Relaxed surfaces of Cd4Pd7Ga6 (Im-3m)

Miller indices refer to the conventional cell with roughly a = 8.3 Å. A slab's termination, or an adsorbate's site, needn't be the most stable one. Unless it was free, the lattice is the bulk crystal's, which may come from another functional.

A (111) slab (12 Cd, 18 Ga and 21 Pd atoms), relaxed in RPBE with the first 18 atoms held:
51
Lattice="11.9422 0 0 5.9711 10.3422 0 0 0 20.755" pbc="T T F"
Pd 0 0 6.346
Cd 11.942 6.895 6.797
Ga 5.971 1.268 6.944
Ga 4.084 4.537 6.944
Ga 7.859 4.537 6.944
Cd 2.929 1.691 7.085
Cd 9.013 1.691 7.085
Cd 5.971 6.96 7.085
Pd 10.435 4.352 7.22
Pd 13.45 4.352 7.22
Pd 8.986 6.86 7.22
Pd 14.898 6.86 7.22
Pd 10.494 9.472 7.22
Pd 13.39 9.472 7.22
Ga 11.942 2.267 7.394
Ga 7.934 9.209 7.394
Ga 15.95 9.209 7.394
Pd 5.971 3.447 8.378
Ga 11.942 4.833 9.323
Ga 10.156 7.926 9.323
Ga 13.728 7.926 9.323
Cd 0 0 9.573
Cd 5.971 0.004 9.613
Pd 10.467 2.574 9.591
Pd 13.417 2.574 9.591
Cd 2.989 5.169 9.613
Cd 8.953 5.169 9.613
Pd 7.463 7.778 9.591
Pd 16.422 7.778 9.591
Pd 8.938 10.333 9.591
Pd 14.947 10.333 9.591
Ga 4.149 2.395 9.884
Ga 7.793 2.395 9.884
Ga 5.971 5.551 9.884
Pd 11.942 6.895 10.96
Ga 1.931 1.115 11.782
Ga 10.011 1.115 11.782
Ga 5.971 8.113 11.782
Pd 4.509 0.867 11.982
Pd 7.433 0.867 11.982
Pd 3.005 3.471 11.982
Pd 8.937 3.471 11.982
Pd 4.467 6.004 11.982
Pd 7.475 6.004 11.982
Cd 11.942 3.385 12.084
Cd 8.903 8.65 12.084
Cd 14.982 8.65 12.084
Ga 10.028 5.79 12.313
Ga 13.856 5.79 12.313
Ga 11.942 9.105 12.313
Cd 5.971 3.447 12.408

A (111) slab (12 Cd, 18 Ga and 21 Pd atoms), relaxed in RPBE with the first 33 atoms held:
51
Lattice="11.9422 0 0 5.9711 10.3422 0 0 0 20.755" pbc="T T F"
Cd 5.971 3.447 5.856
Ga 10.04 5.797 5.975
Ga 13.844 5.797 5.975
Ga 11.942 9.091 5.975
Cd 11.942 3.38 6.16
Cd 8.899 8.652 6.16
Cd 14.986 8.652 6.16
Pd 4.513 0.865 6.274
Pd 7.429 0.865 6.274
Pd 3.006 3.476 6.274
Pd 8.936 3.476 6.274
Pd 4.464 6.001 6.274
Pd 7.478 6.001 6.274
Ga 1.935 1.117 6.462
Ga 10.008 1.117 6.462
Ga 5.971 8.108 6.462
Pd 11.942 6.895 7.353
Ga 4.134 2.387 8.378
Ga 7.808 2.387 8.378
Ga 5.971 5.568 8.378
Cd 0 0 8.658
Pd 2.986 0 8.658
Cd 5.971 0 8.658
Pd 8.957 0 8.658
Pd 1.493 2.586 8.658
Pd 10.449 2.586 8.658
Cd 2.986 5.171 8.658
Cd 8.957 5.171 8.658
Pd 4.478 7.757 8.658
Pd 7.464 7.757 8.658
Ga 11.942 4.774 8.939
Ga 10.106 7.955 8.939
Ga 13.779 7.955 8.939
Pd 5.971 3.447 9.982
Ga 11.942 2.265 10.861
Ga 7.932 9.21 10.861
Ga 15.952 9.21 10.861
Pd 10.439 4.354 11.036
Pd 13.445 4.354 11.036
Pd 8.99 6.863 11.036
Pd 14.894 6.863 11.036
Pd 10.493 9.467 11.036
Pd 13.391 9.467 11.036
Cd 2.936 1.695 11.158
Cd 9.006 1.695 11.158
Cd 5.971 6.952 11.158
Ga 5.971 1.247 11.338
Ga 4.066 4.547 11.338
Ga 7.876 4.547 11.338
Cd 11.942 6.895 11.459
Pd 0 0 11.912

A (111) slab with N added as an adsorbate (12 Cd, 18 Ga, 1 N and 21 Pd atoms), relaxed in RPBE with the first 18 atoms held:
52
Lattice="11.9422 0 0 5.9711 10.3422 0 0 0 20.755" pbc="T T F"
Pd 0 0 6.346
Cd 11.942 6.895 6.797
Ga 5.971 1.268 6.944
Ga 4.084 4.537 6.944
Ga 7.859 4.537 6.944
Cd 2.929 1.691 7.085
Cd 9.013 1.691 7.085
Cd 5.971 6.96 7.085
Pd 10.435 4.352 7.22
Pd 13.45 4.352 7.22
Pd 8.986 6.86 7.22
Pd 14.898 6.86 7.22
Pd 10.494 9.472 7.22
Pd 13.39 9.472 7.22
Ga 11.942 2.267 7.394
Ga 7.934 9.209 7.394
Ga 15.95 9.209 7.394
Pd 5.971 3.447 8.378
Ga 11.942 4.848 9.285
Ga 10.169 7.918 9.285
Ga 13.715 7.918 9.285
Cd 0 0 9.367
Pd 10.467 2.569 9.602
Pd 13.418 2.569 9.602
Cd 8.958 5.172 9.619
Cd 14.926 5.172 9.619
Pd 7.458 7.78 9.602
Pd 16.426 7.78 9.602
Pd 8.934 10.336 9.602
Cd 11.942 10.34 9.619
Pd 14.951 10.336 9.602
Ga 4.135 2.387 9.884
Ga 7.807 2.387 9.884
Ga 5.971 5.568 9.884
Pd 11.942 6.895 10.975
Ga 1.708 0.986 11.747
Ga 10.235 0.986 11.747
Ga 5.971 8.371 11.747
N 0 0 12.038
Pd 4.41 0.847 11.965
Pd 7.532 0.847 11.965
Pd 2.939 3.396 11.965
Pd 9.003 3.396 11.965
Cd 11.942 3.593 12.027
Pd 4.499 6.099 11.965
Pd 7.443 6.099 11.965
Cd 9.083 8.546 12.027
Cd 14.802 8.546 12.027
Ga 9.971 5.757 12.324
Ga 13.913 5.757 12.324
Ga 11.942 9.171 12.324
Cd 5.971 3.447 12.373

A (111) slab with N added as an adsorbate (12 Cd, 18 Ga, 1 N and 21 Pd atoms), relaxed in RPBE with the first 18 atoms held:
52
Lattice="11.9422 0 0 5.9711 10.3422 0 0 0 20.755" pbc="T T F"
Pd 0 0 6.346
Cd 11.942 6.895 6.797
Ga 5.971 1.268 6.944
Ga 4.084 4.537 6.944
Ga 7.859 4.537 6.944
Cd 2.929 1.691 7.085
Cd 9.013 1.691 7.085
Cd 5.971 6.96 7.085
Pd 10.435 4.352 7.22
Pd 13.45 4.352 7.22
Pd 8.986 6.86 7.22
Pd 14.898 6.86 7.22
Pd 10.494 9.472 7.22
Pd 13.39 9.472 7.22
Ga 11.942 2.267 7.394
Ga 7.934 9.209 7.394
Ga 15.95 9.209 7.394
Pd 5.971 3.447 8.378
Ga 11.942 4.802 9.238
Ga 10.13 7.941 9.238
Ga 13.754 7.941 9.238
Cd 0 0 9.594
Pd 10.454 2.586 9.596
Pd 13.43 2.586 9.595
Pd 7.466 7.76 9.596
Pd 16.418 7.761 9.596
Pd 8.954 10.338 9.595
Pd 14.93 10.338 9.596
Cd 9.039 5.218 9.704
Cd 14.846 5.219 9.702
Cd 11.943 10.247 9.702
Ga 4.174 2.41 9.984
Ga 7.769 2.41 9.985
Ga 5.972 5.523 9.985
Pd 11.941 6.894 10.623
Ga 2.053 1.185 11.747
Ga 9.892 1.185 11.748
Ga 5.972 7.974 11.748
Pd 4.54 0.699 12.06
Pd 7.405 0.701 12.062
Cd 11.942 3.314 12.138
Pd 2.875 3.582 12.06
Pd 9.065 3.58 12.062
Pd 4.31 6.062 12.062
Pd 7.632 6.06 12.062
Cd 8.841 8.686 12.138
Cd 15.044 8.686 12.136
Cd 5.965 3.444 12.407
Ga 10.186 5.881 12.717
Ga 13.7 5.881 12.718
Ga 11.943 8.924 12.718
N 11.944 6.896 12.832
